Relaxed structures: amorphous La0.9Al0.1O1.5 on 4H-SiC

The learned potential PET-MAD made the insulator by melting and quenching. DFT then relaxed each cell, the stacks only partly.

A periodic stack with two interfaces, and hydrogen caps where the channel is cut (Al3C120H24La31O63Si120), relaxed in r2SCAN:
361
Lattice="9.2284 5.328 0 -9.2284 5.328 0 0 0 46.225" pbc="T T T"
Si -6.186 5.311 0.05
Si -1.561 8.006 0.009
Si 9.18 5.318 0.055
Si 1.549 7.989 0.501
C -3.082 1.796 0.567
C -0.034 1.771 0.622
C 3.059 1.767 0.622
C 1.552 4.431 0.553
C 4.601 4.449 0.575
C 7.649 4.444 0.631
C -1.528 4.46 0.559
C -3.098 7.121 0.592
C -0.01 7.098 0.64
C 3.103 7.112 0.645
C -4.624 4.475 0.664
C 1.504 9.773 0.713
Si -3.069 1.78 2.472
Si -0.014 1.778 2.503
Si 3.081 1.78 2.501
Si -1.533 4.436 2.471
Si 1.542 4.429 2.474
Si 4.613 4.436 2.475
Si 7.671 4.445 2.507
Si -4.606 4.45 2.521
Si -3.089 7.11 2.489
Si -7.695 4.45 2.595
Si -0.013 7.096 2.564
Si 3.095 7.096 2.564
C -1.538 0.888 3.142
C 1.538 0.888 3.142
C -6.152 3.552 3.142
C -3.076 3.552 3.142
C 0 3.552 3.142
C 3.076 3.552 3.142
C 6.152 3.552 3.142
C -4.614 6.216 3.142
C -1.538 6.216 3.142
C 1.538 6.216 3.142
C 4.614 6.216 3.142
C 0 8.88 3.142
Si -1.538 0.888 5.036
Si 1.538 0.888 5.036
Si -6.152 3.552 5.036
Si -3.076 3.552 5.036
Si 0 3.552 5.036
Si 3.076 3.552 5.036
Si 6.152 3.552 5.036
Si -4.614 6.216 5.036
Si -1.538 6.216 5.036
Si 1.538 6.216 5.036
Si 4.614 6.216 5.036
Si 0 8.88 5.036
C -3.076 1.776 5.666
C 0 1.776 5.666
C 3.076 1.776 5.666
C -7.69 4.44 5.666
C -4.614 4.44 5.666
C -1.538 4.44 5.666
C 1.538 4.44 5.666
C 4.614 4.44 5.666
C 7.69 4.44 5.666
C -3.076 7.104 5.666
C 0 7.104 5.666
C 3.076 7.104 5.666
Si -3.076 1.776 7.554
Si 0 1.776 7.554
Si 3.076 1.776 7.554
Si -7.69 4.44 7.554
Si -4.614 4.44 7.554
Si -1.538 4.44 7.554
Si 1.538 4.44 7.554
Si 4.614 4.44 7.554
Si 7.69 4.44 7.554
Si -3.076 7.104 7.554
Si 0 7.104 7.554
Si 3.076 7.104 7.554
C 0 0 8.178
C -4.614 2.664 8.178
C -1.538 2.664 8.178
C 1.538 2.664 8.178
C 4.614 2.664 8.178
C -6.152 5.328 8.178
C -3.076 5.328 8.178
C 0 5.328 8.178
C 3.076 5.328 8.178
C 6.152 5.328 8.178
C -1.538 7.992 8.178
C 1.538 7.992 8.178
Si 0 0 10.071
Si -4.614 2.664 10.071
Si -1.538 2.664 10.071
Si 1.538 2.664 10.071
Si 4.614 2.664 10.071
Si -6.152 5.328 10.071
Si -3.076 5.328 10.071
Si 0 5.328 10.071
Si 3.076 5.328 10.071
Si 6.152 5.328 10.071
Si -1.538 7.992 10.071
Si 1.538 7.992 10.071
C -3.076 1.776 10.702
C 0 1.776 10.702
C 3.076 1.776 10.702
C -7.69 4.44 10.702
C -4.614 4.44 10.702
C -1.538 4.44 10.702
C 1.538 4.44 10.702
C 4.614 4.44 10.702
C 7.69 4.44 10.702
C -3.076 7.104 10.702
C 0 7.104 10.702
C 3.076 7.104 10.702
H -3.076 1.776 11.772
H 0 1.776 11.772
H 3.076 1.776 11.772
H -7.69 4.44 11.772
H -4.614 4.44 11.772
H -1.538 4.44 11.772
H 1.538 4.44 11.772
H 4.614 4.44 11.772
H 7.69 4.44 11.772
H -3.076 7.104 11.772
H 0 7.104 11.772
H 3.076 7.104 11.772
H -3.076 1.776 15.632
H 0 1.776 15.632
H 3.076 1.776 15.632
H -7.69 4.44 15.632
H -4.614 4.44 15.632
H -1.538 4.44 15.632
H 1.538 4.44 15.632
H 4.614 4.44 15.632
H 7.69 4.44 15.632
H -3.076 7.104 15.632
H 0 7.104 15.632
H 3.076 7.104 15.632
C -3.076 1.776 16.702
C 0 1.776 16.702
C 3.076 1.776 16.702
C -7.69 4.44 16.702
C -4.614 4.44 16.702
C -1.538 4.44 16.702
C 1.538 4.44 16.702
C 4.614 4.44 16.702
C 7.69 4.44 16.702
C -3.076 7.104 16.702
C 0 7.104 16.702
C 3.076 7.104 16.702
Si 0 0 17.333
Si -4.614 2.664 17.333
Si -1.538 2.664 17.333
Si 1.538 2.664 17.333
Si 4.614 2.664 17.333
Si -6.152 5.328 17.333
Si -3.076 5.328 17.333
Si 0 5.328 17.333
Si 3.076 5.328 17.333
Si 6.152 5.328 17.333
Si -1.538 7.992 17.333
Si 1.538 7.992 17.333
C 0 0 19.227
C -4.614 2.664 19.227
C -1.538 2.664 19.227
C 1.538 2.664 19.227
C 4.614 2.664 19.227
C -6.152 5.328 19.227
C -3.076 5.328 19.227
C 0 5.328 19.227
C 3.076 5.328 19.227
C 6.152 5.328 19.227
C -1.538 7.992 19.227
C 1.538 7.992 19.227
Si -3.076 1.776 19.85
Si 0 1.776 19.85
Si 3.076 1.776 19.85
Si -7.69 4.44 19.85
Si -4.614 4.44 19.85
Si -1.538 4.44 19.85
Si 1.538 4.44 19.85
Si 4.614 4.44 19.85
Si 7.69 4.44 19.85
Si -3.076 7.104 19.85
Si 0 7.104 19.85
Si 3.076 7.104 19.85
C -3.076 1.776 21.738
C 0 1.776 21.738
C 3.076 1.776 21.738
C -7.69 4.44 21.738
C -4.614 4.44 21.738
C -1.538 4.44 21.738
C 1.538 4.44 21.738
C 4.614 4.44 21.738
C 7.69 4.44 21.738
C -3.076 7.104 21.738
C 0 7.104 21.738
C 3.076 7.104 21.738
Si -1.538 0.888 22.369
Si 1.538 0.888 22.369
Si -6.152 3.552 22.369
Si -3.076 3.552 22.369
Si 0 3.552 22.369
Si 3.076 3.552 22.369
Si 6.152 3.552 22.369
Si -4.614 6.216 22.369
Si -1.538 6.216 22.369
Si 1.538 6.216 22.369
Si 4.614 6.216 22.369
Si 0 8.88 22.369
C -1.538 0.888 24.262
C 1.538 0.888 24.262
C -6.152 3.552 24.262
C -3.076 3.552 24.262
C 0 3.552 24.262
C 3.076 3.552 24.262
C 6.152 3.552 24.262
C -4.614 6.216 24.262
C -1.538 6.216 24.262
C 1.538 6.216 24.262
C 4.614 6.216 24.262
C 0 8.88 24.262
Si -3.081 1.782 24.915
Si 0.001 1.776 24.9
Si 3.067 1.776 24.888
Si -7.69 4.443 24.862
Si -4.614 4.44 24.927
Si -1.525 4.432 24.903
Si 1.546 4.434 24.888
Si 4.62 4.428 24.898
Si 7.687 4.437 24.882
Si -3.067 7.101 24.89
Si -0.006 7.105 24.87
Si 3.085 7.098 24.909
C -0.005 7.115 26.735
C 1.534 9.764 26.721
C -3.089 1.79 26.819
C 0.006 1.763 26.802
C 3.047 1.767 26.761
C -1.475 4.415 26.803
C 1.571 4.428 26.759
C 4.648 4.387 26.794
C -3.045 7.08 26.778
C 3.097 7.08 26.827
C -1.545 9.762 26.762
C -4.609 4.452 26.862
Si 1.542 7.992 27.292
Si -0.007 10.638 27.336
Si 1.537 2.678 27.446
Si -6.206 5.337 27.413
Si -2.997 5.31 27.403
Si 3.116 5.263 27.413
Si 6.164 5.334 27.401
Si 0.081 5.359 27.373
Si -4.62 7.896 27.369
Si -1.536 7.991 27.415
Si -1.527 2.63 27.456
Si -4.623 2.673 27.533
O 1.43 8.095 28.934
O 3.219 5.138 29.043
O -2.793 5.293 29.031
O -6.407 5.383 29.043
O 6.17 5.376 29.042
O 0.296 5.511 28.992
O -4.631 7.628 28.991
O -0.026 10.489 29.003
O -1.521 2.571 29.111
O 1.467 2.712 29.084
O -1.43 8.096 29.084
O -4.658 2.712 29.192
Al 0.033 8.861 29.679
La 5.037 3.958 30.407
La -4.579 5.516 30.412
La -1.015 4.456 30.475
La 2.103 6.479 30.503
La 1.105 1.143 30.601
La 6.068 7.097 30.787
O 0.543 8.846 31.357
O 4.092 5.843 31.644
O -3.156 4.086 31.791
O -3.583 7.371 31.802
O 0.408 5.646 31.889
O 7.016 5.064 31.986
O -0.199 2.538 32.089
O -6.393 5.804 32.176
La -1.463 8.407 32.705
O -3.334 2.025 33.529
La 2.179 9.186 33.524
Al -3.205 3.787 33.557
La 0.766 4.227 33.641
La -4.826 7.018 33.729
La -1.126 1.195 33.906
La 4.469 5.517 33.982
O 3.021 3.564 34.054
O 2.331 6.84 34.175
O 0.008 9.718 34.181
O -4.607 4.593 34.307
O -3.234 8.747 34.304
O -1.66 4.138 34.366
O 0.679 1.889 35.361
O 0.921 4.736 35.984
O 2.267 9.189 35.988
O 7.142 5.652 36.099
O -4.464 6.949 36.286
O -0.801 6.994 36.301
La 1.778 6.814 36.352
La 2.502 2.969 36.535
O 4.23 5.908 36.473
La -2.566 8.457 36.494
La -1.306 4.74 36.647
La -8.748 5.227 36.7
La -4.974 4.721 36.821
Al 5.851 6.542 36.946
O -3.294 2.991 36.998
O -7.14 6.427 37.873
O 2.247 4.02 38.564
O 6.136 6.14 38.646
O 0.354 9.314 38.728
O -2.297 5.075 38.754
O -3.202 8.597 38.826
O -5.044 4.595 39.284
La 4.197 4.94 39.546
La -3.13 2.941 39.669
La -3.742 6.58 39.787
La 1.511 2.286 40.007
La 7.737 4.773 39.965
O 3.824 7.122 40.209
La 2.273 9.048 40.217
O -0.825 1.603 40.388
O 3.57 3.105 41.102
O 5.806 5.119 41.531
O -7.244 5.818 41.594
O -2.993 6.48 41.916
O -3.344 3.472 42.002
O 0.523 3.487 42.058
O -0.551 9.242 42.067
O 2.719 8.402 42.434
La 4.728 6.879 42.825
La -0.143 1.306 42.887
La -1.493 4.717 42.992
La -5.05 5.088 42.997
La -2.935 8.676 43.017
La 2.535 3.766 43.144
La 0.84 8.517 43.67
O -1.459 2.707 44.472
O 4.467 2.674 44.503
O 6.12 5.332 44.49
O 0.131 5.51 44.517
O 3.136 5.562 44.526
O 1.438 2.443 44.578
O -4.695 2.897 44.62
O -3.162 5.332 44.566
O -1.404 7.967 44.618
O -6.439 5.141 44.694
O 0.022 10.489 44.666
Si -1.542 2.678 46.114
Si 4.57 2.666 46.149
Si 0.033 5.333 46.136
Si 6.13 5.346 46.123
Si 1.509 2.606 46.2
Si -4.603 2.742 46.214
Si -3.096 5.343 46.191
Si 3.09 5.357 46.153

A periodic stack with two interfaces, and hydrogen caps where the channel is cut (Al3C120H24La31O63Si120), relaxed in r2SCAN:
361
Lattice="9.2284 5.328 0 -9.2284 5.328 0 0 0 45.8126" pbc="T T T"
Si -6.153 5.329 0.026
Si 1.591 8.016 0.023
Si -4.592 2.662 0.444
C 0.001 1.756 0.622
C -1.513 4.428 0.628
C 1.536 4.412 0.588
C 4.614 4.422 0.613
C -4.602 4.452 0.63
C 7.675 4.457 0.579
C -6.135 7.104 0.618
C -3.07 7.084 0.589
C 0.02 7.117 0.582
C -3.056 1.775 0.677
C -7.68 4.443 0.656
C 3.095 7.072 0.657
Si 0.004 1.774 2.498
Si 3.077 1.781 2.499
Si -7.697 4.445 2.518
Si -1.526 4.442 2.498
Si 1.536 4.426 2.488
Si 4.614 4.426 2.492
Si 7.686 4.441 2.482
Si -3.072 7.102 2.482
Si -0.003 7.108 2.484
Si -3.065 1.77 2.568
Si -4.611 4.453 2.558
Si 3.075 7.09 2.567
C -1.538 0.888 3.142
C 1.538 0.888 3.142
C -6.152 3.552 3.142
C -3.076 3.552 3.142
C 0 3.552 3.142
C 3.076 3.552 3.142
C 6.152 3.552 3.142
C -4.614 6.216 3.142
C -1.538 6.216 3.142
C 1.538 6.216 3.142
C 4.614 6.216 3.142
C 0 8.88 3.142
Si -1.538 0.888 5.036
Si 1.538 0.888 5.036
Si -6.152 3.552 5.036
Si -3.076 3.552 5.036
Si 0 3.552 5.036
Si 3.076 3.552 5.036
Si 6.152 3.552 5.036
Si -4.614 6.216 5.036
Si -1.538 6.216 5.036
Si 1.538 6.216 5.036
Si 4.614 6.216 5.036
Si 0 8.88 5.036
C -3.076 1.776 5.666
C 0 1.776 5.666
C 3.076 1.776 5.666
C -7.69 4.44 5.666
C -4.614 4.44 5.666
C -1.538 4.44 5.666
C 1.538 4.44 5.666
C 4.614 4.44 5.666
C 7.69 4.44 5.666
C -3.076 7.104 5.666
C 0 7.104 5.666
C 3.076 7.104 5.666
Si -3.076 1.776 7.554
Si 0 1.776 7.554
Si 3.076 1.776 7.554
Si -7.69 4.44 7.554
Si -4.614 4.44 7.554
Si -1.538 4.44 7.554
Si 1.538 4.44 7.554
Si 4.614 4.44 7.554
Si 7.69 4.44 7.554
Si -3.076 7.104 7.554
Si 0 7.104 7.554
Si 3.076 7.104 7.554
C 0 0 8.178
C -4.614 2.664 8.178
C -1.538 2.664 8.178
C 1.538 2.664 8.178
C 4.614 2.664 8.178
C -6.152 5.328 8.178
C -3.076 5.328 8.178
C 0 5.328 8.178
C 3.076 5.328 8.178
C 6.152 5.328 8.178
C -1.538 7.992 8.178
C 1.538 7.992 8.178
Si 0 0 10.071
Si -4.614 2.664 10.071
Si -1.538 2.664 10.071
Si 1.538 2.664 10.071
Si 4.614 2.664 10.071
Si -6.152 5.328 10.071
Si -3.076 5.328 10.071
Si 0 5.328 10.071
Si 3.076 5.328 10.071
Si 6.152 5.328 10.071
Si -1.538 7.992 10.071
Si 1.538 7.992 10.071
C -3.076 1.776 10.702
C 0 1.776 10.702
C 3.076 1.776 10.702
C -7.69 4.44 10.702
C -4.614 4.44 10.702
C -1.538 4.44 10.702
C 1.538 4.44 10.702
C 4.614 4.44 10.702
C 7.69 4.44 10.702
C -3.076 7.104 10.702
C 0 7.104 10.702
C 3.076 7.104 10.702
H -3.076 1.776 11.772
H 0 1.776 11.772
H 3.076 1.776 11.772
H -7.69 4.44 11.772
H -4.614 4.44 11.772
H -1.538 4.44 11.772
H 1.538 4.44 11.772
H 4.614 4.44 11.772
H 7.69 4.44 11.772
H -3.076 7.104 11.772
H 0 7.104 11.772
H 3.076 7.104 11.772
H -3.076 1.776 15.632
H 0 1.776 15.632
H 3.076 1.776 15.632
H -7.69 4.44 15.632
H -4.614 4.44 15.632
H -1.538 4.44 15.632
H 1.538 4.44 15.632
H 4.614 4.44 15.632
H 7.69 4.44 15.632
H -3.076 7.104 15.632
H 0 7.104 15.632
H 3.076 7.104 15.632
C -3.076 1.776 16.702
C 0 1.776 16.702
C 3.076 1.776 16.702
C -7.69 4.44 16.702
C -4.614 4.44 16.702
C -1.538 4.44 16.702
C 1.538 4.44 16.702
C 4.614 4.44 16.702
C 7.69 4.44 16.702
C -3.076 7.104 16.702
C 0 7.104 16.702
C 3.076 7.104 16.702
Si 0 0 17.333
Si -4.614 2.664 17.333
Si -1.538 2.664 17.333
Si 1.538 2.664 17.333
Si 4.614 2.664 17.333
Si -6.152 5.328 17.333
Si -3.076 5.328 17.333
Si 0 5.328 17.333
Si 3.076 5.328 17.333
Si 6.152 5.328 17.333
Si -1.538 7.992 17.333
Si 1.538 7.992 17.333
C 0 0 19.227
C -4.614 2.664 19.227
C -1.538 2.664 19.227
C 1.538 2.664 19.227
C 4.614 2.664 19.227
C -6.152 5.328 19.227
C -3.076 5.328 19.227
C 0 5.328 19.227
C 3.076 5.328 19.227
C 6.152 5.328 19.227
C -1.538 7.992 19.227
C 1.538 7.992 19.227
Si -3.076 1.776 19.85
Si 0 1.776 19.85
Si 3.076 1.776 19.85
Si -7.69 4.44 19.85
Si -4.614 4.44 19.85
Si -1.538 4.44 19.85
Si 1.538 4.44 19.85
Si 4.614 4.44 19.85
Si 7.69 4.44 19.85
Si -3.076 7.104 19.85
Si 0 7.104 19.85
Si 3.076 7.104 19.85
C -3.076 1.776 21.738
C 0 1.776 21.738
C 3.076 1.776 21.738
C -7.69 4.44 21.738
C -4.614 4.44 21.738
C -1.538 4.44 21.738
C 1.538 4.44 21.738
C 4.614 4.44 21.738
C 7.69 4.44 21.738
C -3.076 7.104 21.738
C 0 7.104 21.738
C 3.076 7.104 21.738
Si -1.538 0.888 22.369
Si 1.538 0.888 22.369
Si -6.152 3.552 22.369
Si -3.076 3.552 22.369
Si 0 3.552 22.369
Si 3.076 3.552 22.369
Si 6.152 3.552 22.369
Si -4.614 6.216 22.369
Si -1.538 6.216 22.369
Si 1.538 6.216 22.369
Si 4.614 6.216 22.369
Si 0 8.88 22.369
C -1.538 0.888 24.262
C 1.538 0.888 24.262
C -6.152 3.552 24.262
C -3.076 3.552 24.262
C 0 3.552 24.262
C 3.076 3.552 24.262
C 6.152 3.552 24.262
C -4.614 6.216 24.262
C -1.538 6.216 24.262
C 1.538 6.216 24.262
C 4.614 6.216 24.262
C 0 8.88 24.262
Si 3.071 1.784 24.838
Si -4.606 4.438 24.841
Si -0.008 1.775 24.896
Si -1.541 4.438 24.888
Si 1.536 4.443 24.871
Si 4.625 4.44 24.914
Si 7.689 4.444 24.945
Si -3.068 7.106 24.9
Si 0.001 7.11 24.9
Si 3.067 7.097 24.906
Si 6.148 7.095 24.936
Si 1.522 9.757 24.868
C -4.619 4.446 26.748
C 1.539 4.449 26.735
C -0.006 1.776 26.765
C 3.047 1.783 26.752
C -1.554 4.429 26.759
C 4.62 4.424 26.813
C -3.082 7.094 26.77
C -0.007 7.124 26.77
C 3.046 7.103 26.791
C 6.128 7.102 26.848
C 1.507 9.753 26.807
C -1.528 9.77 26.863
Si -6.181 5.319 26.979
Si -0.029 5.349 27.289
Si 1.497 2.677 27.359
Si -3.067 5.327 27.41
Si 3.091 5.332 27.379
Si -4.611 7.96 27.407
Si 4.553 8 27.417
Si 0.003 0.046 27.508
Si -1.526 2.657 27.452
Si 6.152 5.304 27.533
Si -1.55 7.962 27.464
Si 1.515 7.976 27.53
O 0.049 5.315 28.924
O -4.841 2.861 29.015
O 1.522 2.856 28.996
O -3.135 5.228 29.024
O 2.984 5.267 29.04
O -4.762 7.774 28.995
O 0.146 0.152 29.121
O -1.435 2.616 29.058
O -1.572 7.818 29.076
O 1.474 8.065 29.138
O 6.124 5.256 29.171
Al 1.471 4.54 29.528
La -5.152 5.59 30.327
La -3.255 2.095 30.432
La -1.516 5.82 30.737
La -0.912 9.375 30.696
La 4.336 3.736 30.891
La 0.424 2.068 31.171
O 1.334 4.562 31.229
La 2.433 7.425 31.29
O 2.809 1.859 31.493
O -3.517 6.837 31.45
O 4.315 6.041 31.646
O -1.802 3.498 31.667
O -5.034 3.734 31.686
O -0.176 7.484 31.804
O -8.481 5.06 32.231
O 6.438 4.52 32.29
Al 5.155 5.514 33.149
O 0.535 2.578 33.443
La -3.319 3.963 33.467
La 0.604 5.044 33.482
O 1.938 6.939 33.583
O 4.184 4.121 33.723
La -6.764 6.225 33.728
O -1.649 5.565 33.753
La -3.221 7.662 33.775
O -4.553 5.852 34.08
O 5.621 6.886 34.114
La 0.488 8.769 34.12
O -1.359 7.973 35.205
O -6.787 4.108 35.377
La -0.51 2.281 35.603
O 8.979 5.257 35.68
O 1.992 1.9 35.787
O 0.387 4.504 35.813
O -2.776 3.671 35.978
La 3.167 3.986 36.019
La 4.316 7.896 36.102
La -1.612 5.769 36.327
O -4.074 8.226 36.257
La 6.909 4.308 36.76
O 4.437 5.779 36.825
La -7.546 5.407 37.161
O -0.014 1.635 38.006
O -1.959 7.652 38.01
O 3.066 3.639 38.492
O -1.242 4.977 38.487
O 4.138 8.177 38.488
O 1.467 6.061 38.766
O 0.662 9.493 38.923
La 0.672 3.784 39.037
O 6.335 4.958 39.028
La -4.236 7.755 38.968
O -4.979 5.636 39.225
La 3.768 5.949 39.202
La -3.131 3.995 39.471
La -0.367 7.177 39.506
La 8.278 5.725 39.889
La -6.586 4.177 40.305
O -1.482 2.616 40.501
O -2.186 5.762 41.241
O 0.905 4.343 41.33
O -4.504 8.042 41.306
O 2.192 7.565 41.447
O -0.929 8.894 41.352
O -4.488 3.738 41.556
O 4.39 5.51 41.603
O -7.211 6.071 41.763
La 2.807 3.764 42.417
La -4.304 5.972 42.433
La -1.182 3.962 42.489
La 6.307 4.015 42.518
La 0.249 7.363 42.796
La 4.046 7.257 42.935
Al -7.638 6.05 43.437
O 1.55 2.415 44.132
O 4.635 2.679 44.091
O -9.045 5.286 44.145
O -0.001 5.349 44.136
O -1.587 8.066 44.141
O -1.635 2.558 44.202
O -3.039 5.152 44.163
O -6.167 5.359 44.2
O 3.028 5.351 44.168
O 5.945 5.563 44.182
O 1.866 8.02 44.239
Si -4.599 7.983 45.73
Si 1.534 2.62 45.791
Si -1.525 2.653 45.789
Si -3.019 5.301 45.768
Si 0.008 5.322 45.761
Si 3.077 5.28 45.785
Si 6.113 5.352 45.774
Si -1.552 8.002 45.768
Si 0.004 10.64 45.776
